Relaxed structures: amorphous SiO2/HfO2 with an oxide layer of 50% B and 50% W

Each slab has the added oxide between SiO2 below and HfO2 above. Learned potentials melted, quenched and relaxed it. DFT then relaxed only its middle, for up to 12 steps.

A slab (B4Hf24O114Si24W4), relaxed in r2SCAN:
170
Lattice="10.5 0 0 0 10.5 0 0 0 30" pbc="T T F"
O 2.996 5.014 5.171
O 5.246 6.572 5.511
O 5.366 3.873 5.572
Si 4.455 5.193 5.874
O 0.257 4.085 6.135
O 7.318 8.254 6.106
Si 1.819 4.564 6.238
O 7.016 1.911 6.31
O 10.146 8.079 6.46
Si 5.887 7.631 6.596
O 3.101 0.407 6.692
Si 5.922 2.995 6.832
O 2.465 3.141 6.76
O 4.772 8.794 6.849
O 1.563 6.036 6.902
Si 8.675 8.676 6.944
O 8.685 10.321 6.993
Si 8.118 1.306 7.344
Si 0.922 7.451 7.341
O 2.119 8.527 7.278
Si 3.167 1.871 7.44
Si 3.418 9.474 7.425
O 9.255 2.443 7.455
O 4.248 5.209 7.532
O 4.739 2.2 7.588
Si 10.026 3.853 7.589
O 6.521 4.073 7.923
O 9.201 5.213 7.989
O 6.17 6.789 7.97
Si 5.619 5.339 8.442
O 8.483 7.932 8.37
O 0.644 3.569 8.743
O 7.323 1.287 8.759
O 0.328 7.123 8.834
O 2.486 1.594 8.895
Si 9.276 6.598 8.888
O 3.622 9.763 9.028
Si 3.452 0.599 9.909
O 5.431 5.314 10.001
Si 6.689 1.143 10.249
O 5.064 0.804 10.286
O 8.589 6.371 10.308
Si 0.499 3.46 10.35
O 0.443 1.886 10.613
O 6.679 2.622 10.897
O 1.793 4.195 10.998
O 9.629 4.016 11.052
O 7.695 0.197 11.184
O 2.513 0.391 11.228
Si 5.39 5.785 11.545
O 4.127 3.122 11.612
Si 1.039 0.904 11.72
Si 8.035 6.914 11.724
O 6.395 7.034 11.736
O 10.397 10.253 11.796
O 3.791 5.784 11.864
Si 3.072 4.321 11.968
O 8.609 8.371 12.038
Si 5.694 3.055 12.101
Si 8.828 9.962 12.128
O 6.024 4.609 12.454
Si 9.175 4.285 12.61
O 8.559 5.782 12.764
O 1.202 1.764 13.101
O 8.171 3.178 13.261
O 5.941 2.157 13.411
O 0.044 4.2 13.441
O 2.609 4.047 13.506
O 8.767 10.326 13.716
Si 1.238 3.212 13.86
Si 7.206 2.557 14.463
O 4.283 6.365 14.649
B 8.421 0.111 14.974
O 7.285 0.969 15.15
O 1.186 3.055 15.426
O 6.212 3.385 15.537
O 8.594 2.913 15.632
W 3.874 5.349 15.956
O 3.972 3.441 16.121
O 8.9 10.231 16.189
B 5.216 2.787 16.256
O 2.169 5.368 16.46
O 9.45 7.525 16.564
O 1.086 9.303 16.55
B 8.635 6.47 16.723
O 9.182 5.194 16.787
O 2.472 1.373 16.875
O 7.279 6.599 16.917
O 6.547 8.914 16.987
O 5.349 1.752 17.111
Hf 1.846 3.362 17.225
Hf 7.119 0.319 17.262
W 8.959 3.369 17.317
O 4.76 5.839 17.398
O 3.795 9.231 17.425
B 6.666 7.679 17.506
W 2.312 10.222 17.483
O 10.48 2.539 17.642
Hf 9.964 8.878 17.89
O 7.796 2.218 18.081
O 8.498 10.109 18.712
O 3.195 3.385 18.84
O 0.883 4.562 18.816
O 6.177 7.504 18.828
O 1.023 10.161 18.847
O 6.024 0.308 19.04
O 0.759 7.294 19.027
O 8.802 4.36 19.105
O 8.915 7.2 19.097
O 3.396 0.39 19.218
O 5.821 3.87 19.226
Hf 4.838 2.07 19.385
O 3.665 7.378 19.408
Hf 4.746 9.137 19.447
Hf 4.973 5.708 19.515
W 10.212 5.79 19.6
Hf 7.66 0.32 20.596
Hf 2.174 3.728 20.639
Hf 7.454 3.679 20.629
O 1.071 2.117 20.656
Hf 2.115 7.532 20.724
Hf 7.592 7.541 20.657
Hf 1.959 0.339 20.753
O 6.293 2.004 20.813
O 6.513 5.744 20.785
O 6.282 9.086 20.816
O 3.653 5.363 21.012
O 1.009 5.683 20.978
O 8.74 2.082 21.051
O 3.637 2.206 21.093
O 9.052 5.72 21.103
O 1.061 9.103 21.129
O 3.584 9.197 21.115
O 8.793 9.145 21.167
O 7.739 7.361 22.75
O 2.474 0.372 22.764
O 7.725 0.373 22.753
O 7.726 3.85 22.755
O 2.475 3.851 22.762
O 2.488 7.361 22.759
O 5.014 7.36 22.947
O 5.003 0.363 22.959
O 10.255 0.363 22.96
O 5.004 3.856 22.959
O 10.256 3.856 22.96
O 10.266 7.359 22.95
Hf 9.139 2.109 23.243
Hf 3.899 5.609 23.241
Hf 9.152 5.607 23.237
Hf 3.899 9.11 23.243
Hf 9.151 9.11 23.235
Hf 3.887 2.11 23.25
Hf 6.482 0.362 24.342
Hf 1.231 3.856 24.35
Hf 6.482 3.856 24.343
Hf 1.237 7.358 24.344
Hf 6.489 7.359 24.335
Hf 1.229 0.361 24.351
O 2.525 2.112 24.732
O 7.776 2.111 24.722
O 2.533 5.609 24.714
O 7.783 5.608 24.705
O 2.533 9.112 24.715
O 7.784 9.113 24.704
O 0.081 2.109 24.773
O 5.334 2.111 24.772
O 0.092 5.612 24.767
O 5.344 5.614 24.763
O 0.091 9.106 24.766
O 5.345 9.107 24.765

A slab (B4Hf24O114Si24W4), relaxed in r2SCAN:
170
Lattice="10.5 0 0 0 10.5 0 0 0 30" pbc="T T F"
O 10.183 8.895 5.325
O 0.717 1.18 5.548
O 9.416 6.224 5.596
O 10.373 3.712 5.674
O 7.665 4.291 5.945
O 4.187 0.811 6.043
Si 0.645 10.102 6.02
O 5.076 3.48 6.088
Si 9.2 7.764 6.091
O 7.568 8.087 6.144
O 2.51 2.918 6.224
Si 9.216 4.729 6.25
O 2.205 9.547 6.176
Si 0.905 2.618 6.35
O 4.89 8.663 6.498
Si 3.995 2.358 6.617
Si 6.223 4.49 6.693
O 5.842 6.102 6.655
Si 3.746 9.859 6.716
Si 6.169 7.696 6.953
O 10.27 10.38 7.353
O 9.73 7.758 7.625
O 9.373 4.705 7.88
O 0.59 2.769 7.97
O 4.166 2.169 8.237
O 6.368 3.982 8.221
O 3.679 10.112 8.336
Si 9.988 9.17 8.367
O 6.127 0.39 8.518
O 6.428 7.874 8.577
Si 10.389 3.931 8.892
Si 4.596 0.791 8.999
O 0.977 9.071 8.987
O 8.571 9.499 9.044
O 0.878 5.02 9.553
Si 7.283 10.28 9.562
Si 6.333 4.561 9.767
O 9.641 3.148 10.126
O 6.923 6.062 10.141
Si 6.324 7.615 10.148
O 7.898 1.115 10.178
O 4.779 4.467 10.222
Si 1.181 8.572 10.515
O 4.39 0.839 10.574
O 2.079 7.212 10.582
O 6.762 9.135 10.637
O 7.149 3.554 10.724
Si 8.348 2.491 10.852
Si 1.437 5.728 10.901
O 10.182 8.093 10.955
O 5.007 7.438 11.098
O 2.539 4.746 11.523
O 1.618 9.756 11.554
Si 4.087 4.327 11.687
O 0.234 6.029 11.984
Si 4.543 1.245 12.131
B 10.145 7.267 12.059
O 4.246 2.824 12.263
O 8.49 2.019 12.41
O 6.042 0.841 12.579
Si 5.22 6.912 12.616
O 4.855 5.347 12.681
O 3.444 0.418 13.002
Si 2.004 10.188 13.081
O 6.742 7.23 13.24
O 9.656 7.783 13.196
Si 7.504 1.03 13.262
O 8.225 10.082 13.523
O 4.541 7.764 13.834
O 0.989 0.705 13.927
O 1.989 8.769 13.923
Si 9.041 8.845 14.218
O 2.719 4.356 14.312
O 7.197 1.832 14.629
Si 6.018 7.756 14.648
B 0.21 0.439 15.043
O 10.222 9.638 15.095
O 6.274 9.227 15.306
O 8.444 7.921 15.39
O 4.968 3.207 15.46
O 2.887 1.717 15.743
O 0.481 7.1 15.717
W 1.828 8.319 15.738
W 2.96 3.59 15.803
O 5.978 6.63 15.782
B 3.609 0.591 16.07
O 10.404 1.266 16.09
O 2.902 9.912 16.082
W 6.405 2.472 16.207
O 3.096 7.211 16.184
O 4.942 0.719 16.348
O 7.486 3.893 16.38
O 1.309 3.714 16.56
O 7.415 0.814 16.846
O 3.746 4.697 17.048
Hf 9.499 7.662 17.116
W 6.41 9.805 17.11
Hf 4.746 6.389 17.264
O 0.852 8.861 17.326
B 9.88 1.476 17.363
O 4.947 8.642 17.487
O 7.761 8.783 17.679
O 9.428 2.72 17.764
O 9.074 5.92 17.983
O 6.156 2.654 18.075
Hf 0.558 4.134 18.368
Hf 7.724 4.152 18.448
O 9.939 0.595 18.452
O 6.233 5.587 18.526
O 1.499 5.822 18.639
O 5.732 0.087 18.771
O 2.569 0.19 18.901
O 4.035 7.041 19.053
Hf 0.817 9.618 19.24
O 9.917 8.065 19.338
Hf 4.191 9.195 19.369
O 1.286 2.825 19.606
O 9.475 4.269 19.686
O 4.281 2.637 20.139
O 7.561 2.832 20.095
O 2.249 8.443 20.103
Hf 5.934 1.564 20.168
Hf 9.498 6.291 20.23
Hf 9.27 1.677 20.348
Hf 2.454 6.463 20.288
O 5.737 8.405 20.31
Hf 2.66 1.598 20.373
Hf 5.781 6.505 20.369
O 0.573 0.407 20.829
O 7.841 0.45 20.793
O 7.654 5.785 20.809
O 4.247 0.171 20.895
O 4.132 5.485 20.937
O 0.71 5.664 20.986
O 2.448 1.52 22.509
O 5.947 1.517 22.51
O 9.454 1.522 22.511
O 2.446 6.769 22.508
O 5.951 6.766 22.506
O 9.458 6.772 22.509
O 2.444 4.242 22.706
O 5.947 4.24 22.703
O 9.448 4.243 22.703
O 2.449 9.493 22.709
O 5.948 9.49 22.703
O 9.45 9.492 22.708
Hf 0.699 0.108 22.996
Hf 4.197 0.106 22.994
Hf 7.697 0.104 22.995
Hf 0.697 5.359 22.992
Hf 4.195 5.354 22.988
Hf 7.696 5.355 22.99
Hf 2.444 2.769 24.095
Hf 5.944 2.768 24.095
Hf 9.447 2.771 24.095
Hf 2.448 8.018 24.095
Hf 5.948 8.016 24.093
Hf 9.451 8.02 24.097
O 0.697 1.478 24.468
O 4.196 1.473 24.468
O 7.693 1.473 24.466
O 0.694 3.92 24.521
O 4.196 3.914 24.516
O 7.696 3.915 24.517
O 0.698 6.726 24.468
O 4.199 6.721 24.462
O 7.698 6.723 24.462
O 0.7 9.168 24.525
O 4.2 9.163 24.52
O 7.696 9.165 24.52

A slab (B4Hf24O114Si24W4), relaxed in r2SCAN:
170
Lattice="10.5 0 0 0 10.5 0 0 0 30" pbc="T T F"
O 1.71 0.561 5.354
O 2.025 3.406 5.481
O 2.77 6.049 5.744
O 9.518 6.581 5.734
O 8.828 3.955 5.793
O 10.242 9.147 5.828
O 4.935 7.755 5.857
O 2.35 8.626 5.862
Si 1.447 2 6.075
O 10.325 1.927 6.198
Si 1.227 9.735 6.197
O 7.623 1.511 6.302
Si 3.375 7.465 6.312
O 7.717 8.217 6.408
Si 2.111 4.739 6.458
Si 9.323 7.994 6.516
Si 8.882 2.516 6.57
Si 9.522 5.212 6.576
Si 6.15 8.318 6.828
O 5.924 9.937 6.921
O 0.576 4.932 6.956
Si 6.875 0.625 7.469
O 2.175 1.933 7.532
O 3.033 4.495 7.753
O 1.116 10.161 7.787
O 8.635 5.38 7.944
O 3.365 7.484 7.938
O 9.944 7.774 8.022
O 8.842 2.826 8.167
O 5.944 7.46 8.208
O 8.086 10.448 8.314
O 5.98 1.523 8.461
Si 1.67 0.915 8.684
Si 8.258 4.146 8.919
Si 4.543 7.228 9.027
O 6.67 3.954 9.142
O 0.163 1.238 9.334
Si 3.425 4.446 9.313
Si 9.219 0.412 9.505
Si 5.789 2.665 9.576
O 4.259 3.105 9.571
O 4.322 5.751 9.642
Si 10.142 8.028 9.589
O 2.776 0.575 9.769
O 1.182 7.972 10.142
O 9.596 9.458 10.063
O 4.579 8.276 10.246
O 8.969 4.271 10.328
O 2.192 4.3 10.37
O 9.326 6.946 10.477
O 8.445 1.176 10.692
O 6.136 2.192 11.08
Si 2.712 0.483 11.4
Si 1.873 3.508 11.748
Si 1.42 8.402 11.712
Si 4.274 8.598 11.802
O 1.463 10.034 11.833
Si 7.489 1.753 11.858
O 2.558 2.021 11.874
O 0.287 3.371 11.901
Si 9.326 4.029 11.87
O 4.058 10.221 11.902
Si 9.353 6.983 12.099
O 2.872 7.868 12.192
O 8.235 3.034 12.526
O 9.312 5.455 12.645
O 0.215 7.745 12.576
O 8.065 7.793 12.602
O 5.448 8.071 12.757
O 7.135 0.694 13
O 2.469 4.23 13.091
Si 6.824 8.013 13.592
B 6.936 0.203 14.258
O 1.173 2.036 14.324
W 2.597 2.95 14.515
O 6.997 9.35 14.463
O 3.889 1.726 14.607
O 6.809 6.777 14.661
O 4.853 4.518 14.777
O 6.658 0.967 15.338
B 7.769 6.399 15.557
O 8.959 7.09 15.659
O 2.894 10.069 15.671
O 0.65 9.098 16.049
O 2.591 3.168 16.295
W 5.63 4.503 16.309
O 7.45 5.285 16.348
B 1.692 10.004 16.255
B 6.63 0.472 16.649
Hf 3.593 1.25 16.685
O 5.273 2.882 16.895
W 10.155 7.793 16.994
O 0.776 6.53 17.131
O 5.344 0.294 17.225
O 7.801 0.241 17.276
O 1.569 0.479 17.253
O 4.679 5.596 17.322
O 8.78 7.332 18.17
O 0.129 8.897 18.61
O 3.35 1.459 18.879
O 0.469 3.794 18.974
O 6.592 4.303 18.981
O 3.199 9.425 19.095
O 10.1 1.094 19.223
O 3.053 4.141 19.189
Hf 8.162 5.649 19.226
O 6.435 6.745 19.191
O 6.58 9.447 19.185
Hf 1.433 0.058 19.262
Hf 8.203 0.227 19.254
O 6.597 1.493 19.297
O 2.879 6.518 19.251
Hf 4.812 5.406 19.435
Hf 4.932 0.066 19.457
O 10.307 6.065 19.555
W 1.475 5.154 19.739
O 8.6 3.954 20.424
Hf 10.162 7.934 20.535
Hf 10.181 2.642 20.563
Hf 3.263 2.674 20.616
Hf 6.771 2.936 20.601
Hf 3.108 8.049 20.636
O 8.573 9.18 20.613
Hf 6.635 8.095 20.652
O 4.936 3.901 20.842
O 1.303 9.158 20.815
O 1.515 1.448 20.928
O 8.302 6.658 21.02
O 4.863 9.15 20.96
O 4.786 1.349 21.096
O 8.405 1.499 21.079
O 4.802 6.644 21.085
O 1.469 4.066 21.208
O 1.443 6.627 21.154
O 3.145 2.561 22.746
O 10.139 2.565 22.74
O 3.154 7.809 22.741
O 6.66 7.816 22.745
O 10.144 7.811 22.736
O 6.645 2.568 22.751
O 3.152 0.034 22.933
O 6.65 0.038 22.941
O 10.147 0.037 22.93
O 3.15 5.282 22.942
O 6.649 5.289 22.948
O 10.149 5.282 22.938
Hf 1.398 1.149 23.219
Hf 4.9 1.152 23.232
Hf 8.398 1.156 23.225
Hf 1.399 6.395 23.223
Hf 4.9 6.4 23.23
Hf 8.402 6.404 23.227
Hf 3.146 3.811 24.334
Hf 6.647 3.818 24.338
Hf 10.145 3.812 24.33
Hf 3.151 9.063 24.324
Hf 6.655 9.066 24.33
Hf 10.15 9.065 24.32
O 1.39 2.515 24.695
O 4.893 2.518 24.708
O 8.398 2.523 24.703
O 1.399 7.768 24.689
O 4.905 7.769 24.7
O 8.41 7.772 24.702
O 1.401 10.209 24.745
O 1.397 4.959 24.757
O 4.894 4.961 24.762
O 8.399 4.966 24.759
O 4.9 10.209 24.754
O 8.403 10.216 24.752

A slab (B4Hf24O114Si24W4), relaxed in r2SCAN:
170
Lattice="10.5 0 0 0 10.5 0 0 0 30" pbc="T T F"
O 8.546 9.016 5.268
O 9.991 1.163 5.465
O 8.214 6.169 5.498
O 1.482 3.083 5.894
O 9.409 3.753 5.911
Si 7.879 7.685 6.032
Si 9.007 10.452 6.02
O 6.736 4.058 6.094
O 7.59 0.715 6.237
O 2.165 5.665 6.177
O 6.249 7.796 6.187
Si 10.462 2.546 6.254
Si 8.198 4.75 6.341
O 4.088 3.887 6.514
O 3.49 7.952 6.481
Si 2.477 4.132 6.662
O 5.176 10.099 6.703
Si 4.969 8.501 6.925
Si 5.566 3.624 7.142
Si 2.273 7.023 7.075
O 0.841 7.789 7.124
Si 6.334 0.602 7.255
O 9.816 9.944 7.345
O 5.664 2.043 7.455
O 8.616 7.689 7.469
O 10.492 2.224 7.837
Si 10.016 8.405 7.846
O 8.33 4.993 7.958
O 2.137 4.033 8.246
O 5.89 4.426 8.541
O 4.992 8.235 8.514
O 6.987 0.029 8.62
O 2.608 6.528 8.6
Si 7.31 4.896 9.222
Si 0.161 1.679 9.333
O 1.323 0.548 9.434
Si 2.429 5.153 9.366
O 10.294 8.228 9.399
O 9.216 1.103 9.659
Si 7.872 0.3 9.943
O 2.783 8.935 9.91
O 3.813 4.759 10.037
Si 4.35 8.467 10.037
O 7.439 6.24 10.096
O 7.527 3.622 10.232
O 0.501 2.734 10.508
O 1.289 5.176 10.514
O 8.338 9.435 10.64
Si 1.864 10.083 10.616
Si 9.757 8.697 10.846
O 6.994 1.128 10.96
O 4.475 7.167 11.014
O 5.082 2.749 11.067
O 4.989 9.611 11.052
Si 6.685 2.658 11.245
Si 4.107 3.969 11.39
O 0.544 9.513 11.432
Si 1.18 3.841 11.452
Si 7.991 6.491 11.619
O 2.812 0.368 11.685
O 9.307 7.426 11.711
O 2.682 3.447 11.957
O 8.544 5.116 12.208
Si 4.182 10.244 12.34
O 4.921 4.974 12.355
Si 5.135 6.582 12.389
O 6.704 7.001 12.459
O 7.032 2.974 12.788
O 0.375 4.11 12.793
O 5.2 0.739 13.155
O 8.706 1.375 13.347
Si 9.535 4.748 13.426
B 8.162 2.601 13.46
O 3.651 9.263 13.517
O 4.459 6.964 13.805
O 9.364 9.165 14.091
O 8.789 3.563 14.236
B 4.901 1.443 14.269
O 3.609 1.94 14.346
O 9.879 6.006 14.315
O 1.566 7.701 14.422
O 0.917 1.778 14.581
Hf 9.786 0.447 14.703
W 3.241 7.938 14.904
Hf 10.086 7.712 15.219
O 5.75 1.645 15.323
W 2.29 2.43 15.535
O 2.052 4.116 15.897
O 8.143 7.146 16.023
O 8.753 1.476 16.127
O 3.123 9.291 16.14
O 3.433 6.63 16.175
O 0.226 9.729 16.19
B 5.467 2.331 16.501
O 4.294 3.044 16.629
O 8.354 4.307 16.826
O 5.837 5.669 16.948
O 0.429 6.926 16.905
O 1.932 1.474 17.007
W 7.561 5.919 17.16
O 6.385 2.255 17.528
Hf 3.679 4.913 17.514
Hf 1.664 9.875 17.541
W 8.673 2.496 17.615
B 1.419 6.917 17.778
O 10.356 2.797 18.011
O 2.065 5.894 18.402
O 1.807 8.104 18.459
O 8.426 0.942 18.697
O 7.981 6.634 18.739
O 2.642 3.447 18.84
O 2.892 0.368 18.929
O 0.362 0.1 19.058
O 7.983 3.421 19.194
O 4.67 4.95 19.189
Hf 1.453 1.885 19.3
Hf 6.525 1.6 19.568
O 5.64 10.367 19.751
O 10.374 5.596 20.316
Hf 1.766 7.206 20.388
Hf 9.357 0.216 20.519
O 5.001 2.267 20.544
Hf 3.718 3.857 20.51
O 0.085 8.218 20.529
Hf 3.905 0.155 20.602
O 10.394 2.159 20.611
Hf 8.907 7.152 20.601
Hf 9.306 3.958 20.659
O 2.574 1.889 21.037
O 2.797 8.884 21.011
O 8.161 9.05 20.954
O 7.867 1.639 21.094
O 2.577 5.453 21.119
O 7.94 5.398 21.164
O 3.912 0.176 22.717
O 9.164 0.178 22.726
O 3.911 3.68 22.719
O 9.161 3.681 22.726
O 3.913 7.178 22.718
O 9.164 7.177 22.725
O 1.384 0.183 22.917
O 6.636 0.185 22.917
O 1.383 3.682 22.914
O 6.635 3.684 22.917
O 1.385 7.182 22.916
O 6.637 7.184 22.919
Hf 2.498 1.934 23.202
Hf 7.75 1.934 23.209
Hf 2.499 5.433 23.202
Hf 7.751 5.433 23.211
Hf 2.501 8.932 23.203
Hf 7.752 8.934 23.21
Hf 5.163 0.182 24.303
Hf 10.416 0.182 24.309
Hf 5.164 3.682 24.303
Hf 10.416 3.682 24.308
Hf 5.164 7.182 24.304
Hf 10.416 7.182 24.308
O 1.062 1.933 24.73
O 3.869 1.931 24.673
O 6.31 1.933 24.73
O 9.12 1.934 24.682
O 1.064 5.431 24.729
O 3.871 5.434 24.674
O 6.31 5.432 24.731
O 9.121 5.434 24.684
O 1.062 8.934 24.729
O 3.87 8.93 24.675
O 6.31 8.935 24.73
O 9.122 8.93 24.683

A slab (B4Hf24O114Si24W4), relaxed in r2SCAN:
170
Lattice="10.5 0 0 0 10.5 0 0 0 30" pbc="T T F"
O 1.194 2.421 5.307
O 9.444 0.815 5.666
O 3.773 2.955 5.732
O 1.853 4.984 5.689
O 1.628 7.661 5.785
O 5.391 8.342 5.941
Si 2.246 3.444 6.025
O 3.962 6.274 6.011
O 7.312 9.922 5.965
O 5.031 0.62 6.081
Si 0.433 1.247 6.129
O 1.341 10.381 6.086
O 9.752 8.802 6.255
Si 2.404 6.354 6.38
O 6.418 5.698 6.512
Si 0.856 8.887 6.523
Si 8.786 10.09 6.518
Si 4.861 2.137 6.639
Si 5.823 9.786 6.554
O 6.269 3.005 6.651
Si 5.295 6.881 6.654
Si 6.443 4.4 7.504
O 0.125 1.775 7.632
O 2.088 3.343 7.623
O 2.34 6.485 8.009
O 1.108 8.76 8.121
O 8.699 10.322 8.134
O 4.353 1.982 8.19
O 5.719 9.681 8.183
O 5.27 7.155 8.256
O 5.158 4.375 8.5
O 7.704 4.504 8.535
Si 0.986 2.712 8.612
O 7.013 1.82 8.947
Si 1.553 7.498 9.022
Si 5.941 8.342 9.112
Si 8.27 0.809 9.312
Si 4.406 3.178 9.306
O 0.121 3.906 9.259
O 0.315 6.566 9.537
Si 7.832 3.158 9.569
O 1.752 1.825 9.71
O 9.143 2.137 9.762
O 7.232 7.687 9.915
O 3.257 4.105 10.005
Si 0.228 5.156 10.301
O 2.159 8.166 10.351
O 5.127 8.542 10.538
O 8.163 10.277 10.534
O 4.961 2.431 10.629
O 7.252 3.42 11.065
Si 1.888 1.477 11.277
O 9.447 5.181 11.329
Si 6.362 7.792 11.343
O 2.691 0.076 11.418
O 1.405 4.967 11.407
Si 2.833 4.21 11.569
Si 2.14 9.073 11.692
O 0.386 1.25 11.832
Si 6.089 2.474 11.784
O 6.544 0.953 12.107
O 2.562 2.699 12.1
O 5.96 6.432 12.101
Si 7.611 10.279 12.057
O 7.053 8.799 12.389
O 0.693 9.273 12.465
O 3.776 5.062 12.566
O 3.046 8.23 12.692
Si 10.473 0.152 12.935
O 8.864 0.018 13.05
O 5.584 3.057 13.16
W 9.736 5.024 13.206
Si 4.966 5.894 13.284
O 9.997 3.337 13.718
O 0.516 5.976 13.795
B 3.756 8.296 13.829
O 8.299 5.643 14.064
O 4.46 7.174 14.165
O 0.263 0.827 14.401
O 7.736 2.302 14.496
O 5.798 5.208 14.513
O 3.858 9.394 14.616
O 6.189 9.915 14.942
W 9.316 1.833 15.153
Hf 5.919 3.147 15.151
O 3.904 3.159 15.417
B 5.002 9.48 15.392
Hf 7.245 6.014 15.851
O 1.39 4.125 16.053
O 8.725 0.473 16.198
O 9.651 3.045 16.344
O 7.896 7.889 16.326
O 6.078 1.716 16.625
O 6.862 4.274 16.654
O 9.339 5.638 16.685
O 5.004 9.089 16.731
Hf 7.14 9.824 16.76
W 3.004 3.407 16.975
O 0.31 8.12 17.099
O 5.742 6.433 17.333
W 0.231 4.614 17.435
O 2.47 1.898 17.553
B 6.376 1.682 17.949
B 1.353 8.454 17.886
O 4.437 3.777 18.01
Hf 9.172 7.447 18.002
O 2.13 4.842 18.094
O 2.433 7.574 18.067
Hf 4.423 7.715 18.172
O 6.526 0.418 18.441
O 0.073 3.266 18.55
O 7.829 8.923 18.545
Hf 6.005 4.878 18.746
O 1.29 9.561 18.676
O 6.682 2.767 18.776
O 0.164 5.917 18.865
O 7.878 5.958 18.859
O 4.234 6.018 19.458
O 4.967 8.882 19.573
Hf 2.213 5.944 19.878
O 9.3 1.459 20.043
O 9.646 7.903 20.032
Hf 6.708 9.432 20.175
Hf 7.75 2.545 20.518
Hf 0.378 2.563 20.502
Hf 0.569 9.326 20.471
O 6.83 4.511 20.738
Hf 8.604 6.001 20.721
O 9.29 4.016 20.805
O 1.655 4.278 20.843
O 1.27 0.767 20.934
O 1.71 7.723 20.871
O 6.881 0.782 21.009
O 7.201 7.634 20.996
O 0.16 2.509 22.591
O 5.41 2.508 22.593
O 0.159 6.011 22.59
O 5.409 6.011 22.592
O 0.159 9.511 22.59
O 5.409 9.508 22.59
O 2.688 2.502 22.788
O 7.938 2.503 22.788
O 2.688 6 22.787
O 7.938 6.001 22.789
O 2.688 9.502 22.787
O 7.938 9.502 22.786
Hf 1.574 0.752 23.076
Hf 6.824 0.751 23.075
Hf 1.575 4.252 23.075
Hf 6.825 4.253 23.077
Hf 1.575 7.752 23.073
Hf 6.825 7.752 23.075
Hf 4.16 2.501 24.177
Hf 9.412 2.502 24.177
Hf 4.16 6.001 24.176
Hf 9.411 6.002 24.175
Hf 4.161 9.5 24.175
Hf 9.411 9.502 24.176
O 0.206 0.757 24.549
O 5.456 0.753 24.547
O 0.206 4.257 24.546
O 5.455 4.256 24.548
O 0.207 7.757 24.546
O 5.456 7.756 24.549
O 3.016 0.751 24.601
O 8.266 0.752 24.6
O 3.015 4.251 24.602
O 8.265 4.252 24.604
O 3.015 7.75 24.599
O 8.266 7.752 24.601
